Relaxed structures: Pnma AlO2H(100) on C2/m Al2O3(100)

4 cells of AlO2H(100) on 3 of Al2O3(100), with [010] along [001]; the film is strained by −0.1% and −1.0% in the plane and +0.5% along its normal. The learned potential PET-MAD placed the film on the substrate, for up to three pairs of terminations. DFT then relaxed up to 6 Å on each side of the interface, with the rest of the substrate held and the rest of the film rigid, and the same atoms of each slab alone.

The interface (80 Al, 32 H and 136 O atoms), relaxed in r2SCAN+rVV10:
248
Lattice="0 5.6097 0 -8.7086 0 0 0 0 56" pbc="T T F"
O -7.257 1.139 7.519
O -4.354 1.139 7.519
O -1.451 1.139 7.519
O -7.258 4.311 7.544
O -4.355 4.311 7.544
O -1.452 4.311 7.544
Al -5.805 5.534 7.777
Al -2.902 5.534 7.777
Al 0 5.534 7.777
Al -7.256 2.719 8.357
Al -4.354 2.719 8.357
Al -1.451 2.719 8.357
O -5.805 2.703 9.373
O -2.902 2.703 9.373
O 0.001 2.703 9.373
O -5.805 5.559 9.596
O -2.902 5.559 9.596
O 0.001 5.559 9.596
Al -7.256 5.522 10.563
Al -4.354 5.522 10.563
Al -1.451 5.522 10.563
Al -5.805 2.798 11.254
Al -2.902 2.798 11.254
Al 0.001 2.798 11.254
O -7.256 3.965 11.347
O -4.354 3.965 11.347
O -1.451 3.965 11.347
O -7.256 1.454 11.452
O -4.353 1.454 11.452
O -1.451 1.454 11.452
O -5.806 2.636 13.2
O -2.903 2.636 13.2
O 0 2.636 13.2
O -5.806 0.106 13.328
O -2.903 0.106 13.328
O 0 0.106 13.328
Al -7.257 1.284 13.37
Al -4.354 1.284 13.37
Al -1.451 1.284 13.37
Al -5.806 4.162 14.138
Al -2.903 4.162 14.138
Al 0 4.162 14.138
O -7.257 4.113 15.12
O -4.354 4.113 15.12
O -1.451 4.113 15.12
O -7.257 1.406 15.229
O -4.354 1.406 15.229
O -1.451 1.406 15.229
Al -5.806 1.357 16.21
Al -2.903 1.357 16.21
Al 0 1.357 16.21
Al -7.257 4.235 16.979
Al -4.354 4.235 16.979
Al -1.451 4.235 16.979
O -5.806 5.413 17.02
O -2.903 5.413 17.02
O 0 5.413 17.02
O -5.806 2.883 17.149
O -2.903 2.883 17.149
O 0 2.883 17.149
O -7.257 4.061 18.902
O -4.354 4.061 18.902
O -1.451 4.061 18.902
O -7.257 1.531 19.03
O -4.354 1.531 19.03
O -1.451 1.531 19.03
Al -5.806 2.709 19.072
Al -2.903 2.709 19.072
Al 0 2.709 19.072
Al -7.257 5.587 19.84
Al -4.354 5.587 19.84
Al -1.451 5.587 19.84
O -5.806 5.538 20.822
O -2.903 5.538 20.822
O 0 5.538 20.822
O -5.806 2.831 20.931
O -2.903 2.831 20.931
O 0 2.831 20.931
Al -7.257 2.782 21.912
Al -4.354 2.782 21.912
Al -1.451 2.782 21.912
Al -5.806 0.05 22.68
Al -2.903 0.05 22.68
Al 0 0.05 22.68
O -7.257 1.228 22.722
O -4.354 1.228 22.722
O -1.451 1.228 22.722
O -7.257 4.308 22.85
O -4.354 4.308 22.85
O -1.451 4.308 22.85
O -5.785 5.482 24.601
O -2.893 5.496 24.626
O -0.027 5.484 24.601
O -5.786 2.977 24.719
O -2.892 2.954 24.748
O -0.028 2.967 24.711
Al -7.267 4.128 24.769
Al -4.335 4.14 24.791
Al -1.46 4.144 24.807
Al -5.77 1.413 25.484
Al -0.047 1.413 25.499
Al -2.885 1.411 25.581
O -7.262 1.377 26.373
O -4.349 1.379 26.525
O -1.442 1.38 26.579
O -7.285 4.237 26.608
O -4.316 4.236 26.674
O -1.466 4.231 26.719
Al -5.82 4.215 27.572
Al -8.693 4.217 27.673
Al -2.907 4.215 27.747
Al -7.253 1.401 28.142
O -5.876 0.162 28.422
Al -4.39 1.401 28.383
O -5.873 2.645 28.396
O -8.607 0.17 28.526
Al -1.41 1.403 28.492
O -8.612 2.639 28.495
O -2.92 2.65 28.631
O -2.92 0.158 28.656
H -5.849 4.22 30.158
H -5.87 1.411 30.375
O -4.898 1.413 30.407
O -1.045 1.414 30.487
O -4.939 4.214 30.47
O -0.888 4.213 30.508
H -1.855 4.215 30.6
H -1.94 1.415 30.942
Al -0.001 2.829 31.34
Al 0 5.604 31.331
Al -4.228 2.836 31.449
Al -4.225 5.595 31.445
O -7.569 1.412 31.699
O -7.565 4.217 31.778
O -3.138 1.411 31.924
O -3.131 4.215 31.922
O -5.388 0.021 32.823
O -5.391 2.803 32.825
O -0.997 0.021 32.882
O -0.999 2.804 32.886
Al -6.488 1.411 33.281
Al -6.478 4.218 33.274
Al -2.066 1.411 33.408
Al -2.055 4.218 33.38
H -8.46 0.012 33.831
H -8.459 2.814 33.835
H -4.099 0.016 33.927
H -4.097 2.813 33.927
O -7.509 0.016 34.162
O -3.154 0.012 34.229
O -7.508 2.81 34.163
O -3.152 2.815 34.228
O -5.767 1.406 35.219
O -1.413 1.406 35.219
O -5.767 4.211 35.219
O -1.413 4.211 35.219
H -4.827 1.438 35.576
H -0.472 1.438 35.576
H -4.827 4.243 35.576
H -0.472 4.243 35.576
Al -6.84 0.012 36.061
Al -2.486 0.012 36.061
Al -6.84 2.817 36.061
Al -2.486 2.817 36.061
O -7.913 1.415 36.577
O -3.559 1.415 36.577
O -7.913 4.22 36.577
O -3.559 4.22 36.577
O -5.74 0.012 37.557
O -1.386 0.012 37.557
O -5.74 2.817 37.557
O -1.386 2.817 37.557
Al -4.665 1.414 38.072
Al -0.311 1.414 38.072
Al -4.665 4.219 38.072
Al -0.311 4.219 38.072
H -7.007 0.033 38.56
H -2.652 0.033 38.56
H -7.007 2.837 38.56
H -2.652 2.837 38.56
O -7.946 0 38.916
O -3.592 0 38.916
O -7.946 2.805 38.916
O -3.592 2.805 38.916
O -5.328 1.42 39.932
O -0.974 1.42 39.932
O -5.328 4.225 39.932
O -0.974 4.225 39.932
H -6.268 1.383 40.289
H -1.914 1.383 40.289
H -6.268 4.188 40.289
H -1.914 4.188 40.289
Al -8.609 0.009 40.777
Al -4.255 0.009 40.777
Al -8.609 2.814 40.777
Al -4.255 2.814 40.777
O -7.537 1.412 41.295
O -3.183 1.412 41.295
O -7.537 4.217 41.295
O -3.183 4.217 41.295
O -5.358 0.007 42.273
O -1.004 0.007 42.273
O -5.358 2.812 42.273
O -1.004 2.812 42.273
Al -6.432 1.411 42.787
Al -2.077 1.411 42.787
Al -6.432 4.216 42.787
Al -2.077 4.216 42.787
H -8.445 2.793 43.276
H -4.091 2.793 43.276
H -8.445 5.598 43.276
H -4.091 5.598 43.276
O -7.505 0.02 43.632
O -3.151 0.02 43.632
O -7.505 2.825 43.632
O -3.151 2.825 43.632
O -5.768 1.413 44.651
O -1.414 1.413 44.651
O -5.768 4.218 44.651
O -1.414 4.218 44.651
H -4.824 1.414 44.977
H -0.47 1.414 44.977
H -4.824 4.219 44.977
H -0.47 4.219 44.977
Al -6.832 0.012 45.507
Al -2.478 0.012 45.507
Al -6.832 2.817 45.507
Al -2.478 2.817 45.507
O -7.916 1.415 45.98
O -3.562 1.415 45.98
O -7.916 4.22 45.98
O -3.562 4.22 45.98
O -5.775 0.013 47.013
O -1.421 0.013 47.013
O -5.775 2.818 47.013
O -1.421 2.818 47.013
Al -4.642 1.416 47.423
Al -0.287 1.416 47.423
Al -4.642 4.221 47.423
Al -0.287 4.221 47.423
O -8.253 0.013 48.438
O -3.898 0.013 48.438
O -8.253 2.818 48.438
O -3.898 2.818 48.438
H -7.287 0.012 48.492
H -2.932 0.012 48.492
H -7.287 2.817 48.492
H -2.932 2.817 48.492

The strained slab of Pnma AlO2H(100) alone (32 Al, 32 H and 64 O atoms), relaxed in r2SCAN+rVV10:
128
Lattice="0 5.6097 0 -8.7086 0 0 0 0 32" pbc="T T F"
H -5.809 4.217 6.732
H -1.467 4.216 6.75
O -4.926 4.217 7.107
O -0.578 4.217 7.111
O -5.08 1.412 7.203
O -0.725 1.411 7.202
H -6.048 1.412 7.295
H -1.693 1.411 7.292
Al -8.637 0.009 8.182
Al -4.282 0.009 8.181
Al -8.637 2.815 8.181
Al -4.283 2.815 8.181
O -7.5 1.413 8.584
O -3.146 1.413 8.584
O -7.531 4.216 8.635
O -3.177 4.217 8.636
O -5.369 0.01 9.624
O -1.016 0.009 9.624
O -5.37 2.814 9.623
O -1.015 2.814 9.623
Al -6.448 1.412 10.106
Al -2.094 1.413 10.106
Al -6.45 4.218 10.102
Al -2.096 4.217 10.103
H -8.456 0.013 10.651
H -4.101 0.012 10.65
H -8.456 2.819 10.65
H -4.103 2.819 10.651
O -7.51 0.016 10.967
O -3.155 0.016 10.966
O -7.509 2.811 10.966
O -3.156 2.811 10.966
O -5.771 1.406 11.982
O -1.417 1.406 11.982
O -5.771 4.211 11.982
O -1.417 4.211 11.982
H -4.831 1.438 12.339
H -0.476 1.438 12.339
H -4.831 4.243 12.339
H -0.476 4.243 12.339
Al -6.844 0.013 12.824
Al -2.49 0.013 12.824
Al -6.844 2.818 12.824
Al -2.49 2.818 12.824
O -7.917 1.416 13.34
O -3.563 1.416 13.34
O -7.917 4.221 13.34
O -3.563 4.221 13.34
O -5.744 0.013 14.321
O -1.39 0.013 14.321
O -5.744 2.817 14.321
O -1.39 2.817 14.321
Al -4.669 1.414 14.836
Al -0.315 1.414 14.836
Al -4.669 4.219 14.836
Al -0.315 4.219 14.836
H -7.011 0.033 15.323
H -2.656 0.033 15.323
H -7.011 2.838 15.323
H -2.656 2.838 15.323
O -7.95 0.001 15.679
O -3.596 0.001 15.679
O -7.95 2.806 15.679
O -3.596 2.806 15.679
O -5.332 1.42 16.695
O -0.978 1.42 16.695
O -5.332 4.225 16.695
O -0.978 4.225 16.695
H -6.272 1.383 17.052
H -1.918 1.383 17.052
H -6.272 4.188 17.052
H -1.918 4.188 17.052
Al -8.613 0.009 17.54
Al -4.259 0.009 17.54
Al -8.613 2.814 17.54
Al -4.259 2.814 17.54
O -7.541 1.412 18.058
O -3.187 1.412 18.058
O -7.541 4.217 18.058
O -3.187 4.217 18.058
O -5.362 0.007 19.036
O -1.008 0.007 19.036
O -5.362 2.812 19.036
O -1.008 2.812 19.036
Al -6.436 1.411 19.55
Al -2.081 1.411 19.55
Al -6.436 4.216 19.55
Al -2.081 4.216 19.55
H -8.449 2.793 20.039
H -4.095 2.793 20.039
H -8.449 5.598 20.039
H -4.095 5.598 20.039
O -7.509 0.021 20.395
O -3.155 0.021 20.395
O -7.509 2.826 20.395
O -3.155 2.826 20.395
O -5.772 1.413 21.414
O -1.418 1.413 21.414
O -5.772 4.218 21.414
O -1.418 4.218 21.414
H -4.828 1.415 21.741
H -0.474 1.415 21.741
H -4.828 4.22 21.741
H -0.474 4.22 21.741
Al -6.836 0.012 22.27
Al -2.482 0.012 22.27
Al -6.836 2.817 22.27
Al -2.482 2.817 22.27
O -7.92 1.415 22.743
O -3.566 1.415 22.743
O -7.92 4.22 22.743
O -3.566 4.22 22.743
O -5.779 0.014 23.776
O -1.425 0.014 23.776
O -5.779 2.819 23.776
O -1.425 2.819 23.776
Al -4.646 1.416 24.187
Al -0.291 1.416 24.187
Al -4.646 4.221 24.187
Al -0.291 4.221 24.187
O -8.257 0.013 25.201
O -3.902 0.013 25.201
O -8.257 2.818 25.201
O -3.902 2.818 25.201
H -7.291 0.012 25.256
H -2.936 0.012 25.256
H -7.291 2.817 25.256
H -2.936 2.817 25.256
